Relaxed structures: Pb3CSe

Sheets with different numbers of (0001) layers were taken from layered Pb3CSe, stacked as in the bulk. Indices refer to the conventional cell of the ordered crystal (P3m1). Each sheet stands free in vacuum, and its atoms and in-plane lattice relaxed.

Pb3CSe (P3m1), relaxed in rev-vdW-DF2 (VASP):
{"group": "P3m1", "cell": {"a": 3.817, "c": 10.066}, "sites": [["C", "1a", 0, 0, 0.3445], ["Pb", "1b", "1/3", "2/3", 0.4706], ["Pb", "1c", "2/3", "1/3", 0.2051], ["Pb", "1c", "2/3", "1/3", 0.7769], ["Se", "1b", "1/3", "2/3", 0.9552]]}

A sheet of Pb3CSe (P3m1), 1 layer, relaxed in rev-vdW-DF2 (VASP):
5
Lattice="3.7842 0 0 -1.8921 3.2772 0 0 0 19.9844" pbc="T T F"
Pb 1.892 1.092 6.445
Se 0 2.185 8.215
Pb 1.892 1.092 10.871
C 0 0 12.225
Pb 0 2.185 13.548

A sheet of Pb3CSe (P3m1), 2 layers, relaxed in rev-vdW-DF2 (VASP):
10
Lattice="3.7987 0 0 -1.8993 3.2897 0 0 0 30.0657" pbc="T T F"
Pb 1.899 1.097 6.395
Se 0 2.193 8.165
Pb 1.899 1.097 10.797
C 0 0 12.167
Pb 0 2.193 13.467
Pb 1.899 1.097 16.614
Se 0 2.193 18.398
Pb 1.899 1.097 20.986
C 0 0 22.361
Pb 0 2.193 23.666
